Relaxed structures: F-43m CdS(110) on Cmc21 BaMgF4(010)

3 cells of CdS(110) on 3 of BaMgF4(010), with [1-1-2] along [10-1]; the film is strained by −0.9% and −1.7% in the plane and +1.4% along its normal. The learned potential PET-MAD placed the film on the substrate, for up to three pairs of terminations. DFT then relaxed up to 6 Å on each side of the interface, with the rest of the substrate held and the rest of the film rigid, and the same atoms of each slab alone.

The interface (18 Ba, 33 Cd, 72 F, 18 Mg and 33 S atoms), relaxed in r2SCAN+rVV10:
174
Lattice="4.1085 5.7646 0 -8.217 5.7646 0 0 0 57.6" pbc="T T F"
F -2.054 4.315 7.171
F 2.054 4.315 7.171
F -2.054 10.079 7.171
F -6.163 7.196 7.546
F -2.054 7.196 7.546
F 2.054 7.196 7.546
Ba -4.111 2.891 8.035
Ba -0.003 2.891 8.035
Ba -4.111 8.656 8.035
Mg -6.162 5.606 8.612
Mg -2.054 5.606 8.612
Mg 2.055 5.606 8.612
F -4.109 5.572 8.783
F 0 5.572 8.783
F -4.109 11.337 8.783
F -2.055 3.886 9.693
F 2.054 3.886 9.693
F -2.055 9.651 9.693
F -6.163 6.726 10.244
F -2.054 6.726 10.244
F 2.054 6.726 10.244
F 0.001 2.664 11.073
F -4.108 8.429 11.073
F 0.001 8.429 11.073
Mg -2.053 2.69 11.216
Mg -6.161 8.455 11.216
Mg -2.053 8.455 11.216
Ba -4.109 5.752 12.044
Ba 0 5.752 12.044
Ba -4.109 11.516 12.044
F -2.054 4.199 12.402
F 2.054 4.199 12.402
F -2.054 9.963 12.402
F -2.054 1.515 12.77
F -6.163 7.279 12.77
F -2.054 7.279 12.77
F -4.108 4.397 14.292
F 0 4.397 14.292
F -4.109 10.162 14.292
F 0 1.317 14.66
F -4.108 7.081 14.66
F 0 7.081 14.66
Ba -2.054 2.869 15.019
Ba -6.163 8.634 15.019
Ba -2.054 8.634 15.019
Mg -4.109 5.569 15.845
Mg 0 5.569 15.845
Mg -4.109 11.334 15.845
F -6.163 5.54 15.969
F -2.054 5.54 15.969
F 2.054 5.54 15.969
F -4.109 3.819 16.775
F 0 3.819 16.775
F -4.109 9.584 16.775
F 0 0.937 17.41
F -4.108 6.702 17.41
F 0 6.702 17.41
F -2.054 2.657 18.216
F -6.163 8.422 18.216
F -2.054 8.422 18.216
Mg 0 2.687 18.34
Mg -4.108 8.452 18.34
Mg 0 8.452 18.34
Ba -6.163 5.752 19.166
Ba -2.054 5.752 19.166
Ba 2.054 5.752 19.166
F -4.108 4.199 19.524
F 0 4.199 19.524
F -4.108 9.963 19.524
F 0 1.515 19.893
F -4.108 7.279 19.893
F 0 7.279 19.893
F -6.163 4.397 21.415
F -2.054 4.397 21.415
F 2.054 4.397 21.415
F -6.163 7.081 21.783
F -2.054 7.081 21.783
F 2.054 7.081 21.783
Ba -0.003 2.859 22.144
Ba -4.104 8.642 22.119
Ba -0.002 8.635 22.151
Mg -6.16 5.584 23.006
Mg -2.094 5.575 22.968
Mg 2.093 5.566 22.959
F -4.121 5.516 23.1
F 0.001 5.597 23.122
F -4.092 11.31 23.073
F -2.146 9.545 23.821
F -1.926 3.837 23.916
F 2.015 3.861 24.028
F -2.168 6.748 24.549
F 2.161 6.726 24.48
F -6.131 6.759 24.61
F 0.013 8.384 25.056
F -0.007 2.617 25.53
Mg -2.108 2.664 25.511
Mg -1.969 8.566 25.454
F -4.1 8.515 25.584
Mg -6.185 8.451 25.672
Ba -0.028 5.645 25.911
F -5.997 4.449 26.409
Ba 4.027 5.732 26.352
Ba -3.983 5.945 26.444
F -2.12 4.266 26.536
F 1.957 4.256 26.767
F 1.741 7.136 26.919
F -1.717 7.502 27.029
F -6.138 7.2 27.279
S -0.561 2.076 29.186
S -3.315 9.956 29.178
S -2.099 5.753 29.328
Cd -1.618 8.172 29.371
Cd -6.723 6.572 29.623
Cd -0.124 4.377 29.834
Cd -1.902 1.687 31.257
S -4.079 2.984 31.278
Cd -4.466 9.469 31.333
S 1.581 5.015 31.48
Cd -3.292 5.374 31.483
S -5.2 7.034 31.497
S -0.588 2.125 33.436
Cd 0.189 4.521 33.54
S -1.891 5.947 33.509
Cd -6.678 6.531 33.505
Cd -1.164 8.375 33.48
S -3.222 9.854 33.511
Cd -1.852 1.679 35.589
S -3.941 3.099 35.588
S 1.537 5.021 35.588
Cd -3.221 5.522 35.589
S -5.311 6.942 35.588
Cd -4.591 9.365 35.589
S -0.517 2.138 37.689
Cd 0.202 4.561 37.69
S -1.887 5.981 37.689
Cd -6.645 6.483 37.69
Cd -1.167 8.404 37.69
S -3.256 9.824 37.689
Cd -1.852 1.679 39.791
S -3.941 3.099 39.79
S 1.537 5.021 39.79
Cd -3.221 5.522 39.791
S -5.311 6.942 39.79
Cd -4.591 9.365 39.791
S -0.517 2.138 41.891
Cd 0.202 4.561 41.892
S -1.887 5.981 41.891
Cd -6.645 6.483 41.892
Cd -1.167 8.404 41.892
S -3.256 9.824 41.891
Cd -1.852 1.679 43.992
S -3.941 3.099 43.992
S 1.537 5.021 43.992
Cd -3.221 5.522 43.992
S -5.311 6.942 43.992
Cd -4.591 9.365 43.992
Cd 0.156 4.543 46.033
Cd -6.691 6.465 46.033
Cd -1.213 8.386 46.033
S -0.561 2.12 46.125
S -1.931 5.963 46.125
S -3.3 9.806 46.125
S -3.953 3.087 48.116
S 1.525 5.009 48.116
S -5.322 6.93 48.116
Cd -1.87 1.663 48.3
Cd -3.24 5.506 48.3
Cd -4.609 9.349 48.3
Cd -0.213 4.412 49.772
Cd -7.061 6.334 49.772
Cd -1.583 8.256 49.772
S -0.643 2.093 50.437
S -2.013 5.936 50.437
S -3.382 9.779 50.437

The strained slab of F-43m CdS(110) alone (33 Cd and 33 S atoms), relaxed in r2SCAN+rVV10:
66
Lattice="4.1085 5.7646 0 -8.217 5.7646 0 0 0 34.56" pbc="T T F"
S -0.643 2.124 6.633
S -2.012 5.967 6.633
S -3.382 9.81 6.633
Cd -0.215 4.444 7.297
Cd -7.062 6.366 7.297
Cd -1.585 8.287 7.297
Cd -1.873 1.698 8.771
Cd -3.243 5.541 8.771
Cd -4.612 9.384 8.771
S -3.956 3.121 8.955
S 1.522 5.043 8.955
S -5.326 6.964 8.955
S -0.565 2.148 10.946
S -1.934 5.991 10.946
S -3.303 9.834 10.946
Cd 0.152 4.569 11.036
Cd -6.695 6.49 11.036
Cd -1.218 8.412 11.036
Cd -1.856 1.7 13.079
S -3.945 3.12 13.078
S 1.533 5.042 13.078
Cd -3.226 5.543 13.079
S -5.315 6.963 13.078
Cd -4.595 9.386 13.079
S -0.522 2.159 15.179
Cd 0.198 4.582 15.179
S -1.891 6.003 15.179
Cd -6.649 6.504 15.179
Cd -1.172 8.425 15.179
S -3.261 9.846 15.179
Cd -1.856 1.7 17.28
S -3.945 3.12 17.28
S 1.533 5.042 17.28
Cd -3.226 5.543 17.28
S -5.315 6.963 17.28
Cd -4.595 9.386 17.28
S -0.522 2.159 19.381
Cd 0.198 4.582 19.381
S -1.891 6.003 19.381
Cd -6.649 6.504 19.381
Cd -1.172 8.425 19.381
S -3.261 9.846 19.381
Cd -1.856 1.7 21.482
S -3.945 3.12 21.482
S 1.533 5.042 21.482
Cd -3.226 5.543 21.482
S -5.315 6.963 21.482
Cd -4.595 9.386 21.482
Cd 0.152 4.564 23.523
Cd -6.695 6.486 23.523
Cd -1.217 8.407 23.523
S -0.565 2.141 23.615
S -1.935 5.984 23.615
S -3.304 9.828 23.615
S -3.957 3.108 25.606
S 1.521 5.03 25.606
S -5.326 6.951 25.606
Cd -1.874 1.684 25.789
Cd -3.244 5.527 25.789
Cd -4.613 9.37 25.789
Cd -0.217 4.434 27.262
Cd -7.065 6.355 27.262
Cd -1.587 8.277 27.262
S -0.647 2.114 27.927
S -2.017 5.957 27.927
S -3.386 9.8 27.927
